AgAlTe2O8 (C2/m)

AgAlTe2O8 was modelled from AgInSe2O8 (C2/m; itself a constructed crystal) by replacing Se by Te, then replacing In by Al.

We optimised the atoms and lattice with plane-wave r2SCAN in our DFT code, keeping the symmetry. For comparison we relaxed it with PBEsol (our DFT code).

Computing times, on virtual CPUs of a shared AMD EPYC server
Method | k-points | One run
r2SCAN (our DFT code) | 5×5×4 | 42 s on 1 CPU
PBEsol (our DFT code) | 5×5×4 | 32 s on 1 CPU
r2SCAN50 (VASP) | 3×3×2 | not given
RPA@r2SCAN (VASP) | n/a | not given
One run is the wall time to compute the 12-atom cell from scratch, at fixed geometry with those k-points, plus any analysis of its bands, orbitals and charges, which differs between methods. Semilocal runs correct the energies, forces and stresses of r2SCAN50 (VASP) for a coarse k-mesh, and a single run's time leaves them out. The RPA's time for a cell covers about twenty starts of its program, on the primitive cell and several k-meshes, which count as one run.

Spin-orbit coupling is left out of the properties listed below, though the crystal holds Te.

Method | Band gap (eV) | Formation energy (eV/atom) | Volume per atom (Å³) | Bulk modulus (GPa)
r2SCAN | 0.94 | −1.219 | 13.85 | n/a
PBEsol | 0.16 | −1.112 | 14.44 | 35

In r2SCAN the gap is indirect; the valence edge is mainly Ag d and O p; the conduction edge is mainly O p, Te s and Ag s. r2SCAN50 typically makes a semiconductor's gap 2.2 eV too wide. The hybrid r2SCAN50 in the program VASP disagrees on the band gap, giving 6.31 eV. The machine-learned potential MACE-MPA-0 disagrees on the volume per atom, giving 15.72 Å³. r2SCAN+D4 in our DFT code has no result, as its relaxation didn't settle in 14 steps. SCAN+rVV10 in the program VASP has no result, as its relaxation didn't settle in 14 steps.

At 0 K, r2SCAN finds no imaginary vibration at the zone centre, though the machine-learned potential MACE-MPA-0 finds it unstable against strain. The RPA's numerical error is about 5 meV per atom in a crystal with a clear gap and 15 in one without, or at times three times that, so it doesn't resolve smaller differences. In RPA@r2SCAN (VASP), at the r2SCAN geometry, this crystal's formation energy from the elements is −1.284 eV/atom.

The crystal is monoclinic (C2/m). Its primitive cell in POSCAR format:
AgAlTe2O8
1.0
1.897 -4.6289 0.1908
5.0022 0.0543 0.1908
0.0337 -0.0223 7.15
O Te Ag Al
8 2 1 1
Direct
0.223 0.223 0.4768
0.777 0.777 0.5232
0.2936 0.2936 0.0446
0.7064 0.7064 0.9554
0.7674 0.2417 0.6944
0.2326 0.7583 0.3056
0.7583 0.2326 0.3056
0.2417 0.7674 0.6944
0.3673 0.3673 0.2761
0.6327 0.6327 0.7239
0 0 0
0 0 0.5